Relaxed surfaces of RbNdS2 (R-3m)

Miller indices refer to the conventional cell with roughly a = 4.2 Å, c = 23.1 Å. A slab's termination, or an adsorbate's site, needn't be the most stable one. Unless it was free, the lattice is the bulk crystal's, which may come from another functional.

A (10-14) slab (5 Nd, 5 Rb and 10 S atoms), relaxed in r2SCAN:
20
Lattice="4.2142 0 0 0 9.0931 0 0 0 28.6547" pbc="T T F"
Rb 2.107 3.186 7.948
S 0 5.859 8.004
S 0 0.551 8.369
Nd 2.107 7.658 8.381
S 2.107 7.805 11.106
Nd 0 0.699 11.215
Rb 0 5.168 11.254
S 2.107 2.602 11.436
S 0 0.662 14.096
Nd 2.107 2.593 14.327
Rb 2.107 7.14 14.327
S 0 4.525 14.559
S 2.107 2.585 17.219
Rb 0 0.019 17.401
Nd 0 4.488 17.44
S 2.107 6.475 17.549
S 0 4.636 20.286
Nd 2.107 6.622 20.274
Rb 2.107 2.001 20.707
S 0 8.421 20.651

A (10-17) slab (12 Nd, 12 Rb and 24 S atoms), relaxed in r2SCAN:
48
Lattice="8.4284 0 0 -2.1071 11.4683 0 0 0 30.567" pbc="T T F"
Rb 6.324 11.015 7.9
S -0.033 8.868 8.895
S 4.252 8.867 8.895
Nd 2.108 7.041 9.405
S 0.021 5.15 9.542
Nd 6.326 6.985 9.485
S 4.198 5.173 9.56
Rb 6.28 2.731 10.336
Rb 2.149 2.739 10.352
S 0.001 0.289 11.193
S 4.215 0.287 11.302
Nd 0.016 9.857 11.557
Nd 4.2 9.856 11.556
S 2.107 7.909 11.991
S 6.324 7.913 12.046
Rb 0.011 5.407 12.891
Rb 4.205 5.417 12.902
S 6.32 2.972 13.731
S 2.11 2.974 13.762
Nd -0.001 1.057 14.031
Nd 4.216 1.043 14.052
S -0.012 10.596 14.339
S 4.228 10.594 14.339
Rb 2.105 8.126 15.27
Rb 6.324 8.134 15.297
S 0.012 5.664 16.228
S 4.201 5.666 16.228
Nd 2.108 3.735 16.536
Nd 6.319 3.749 16.515
S -0.003 1.817 16.805
S 4.216 1.819 16.836
Rb 4.223 10.843 17.665
Rb -0.011 10.853 17.676
S 2.104 8.347 18.521
S 6.321 8.351 18.576
Nd -0.016 6.402 19.01
Nd 4.228 6.404 19.011
S 6.32 4.505 19.265
S 2.106 4.503 19.374
Rb -0.042 2.052 20.215
Rb 4.256 2.061 20.231
S -0.021 11.109 21.025
S 4.23 11.087 21.007
Nd 2.102 9.274 21.082
Nd 6.321 9.219 21.162
S 0.033 7.391 21.672
S 4.176 7.393 21.672
Rb 2.104 5.245 22.667

A (0001) slab (4 Nd, 4 Rb and 8 S atoms), relaxed in r2SCAN:
16
Lattice="4.2142 0 0 0 7.2992 0 0 0 31.263" pbc="T T F"
Rb 0 0.041 8.289
S 2.107 6.111 10.232
S 0 2.405 10.295
Nd 0 4.839 11.747
Nd 2.107 1.235 11.826
S 2.107 3.677 13.3
S 0 7.267 13.325
Rb 0 2.432 15.631
Rb 2.107 6.084 15.632
S 2.107 1.249 17.938
S 0 4.839 17.963
Nd 0 7.281 19.437
Nd 2.107 3.676 19.516
S 0 2.405 21.031
S 2.107 6.111 20.968
Rb 2.107 1.176 22.974
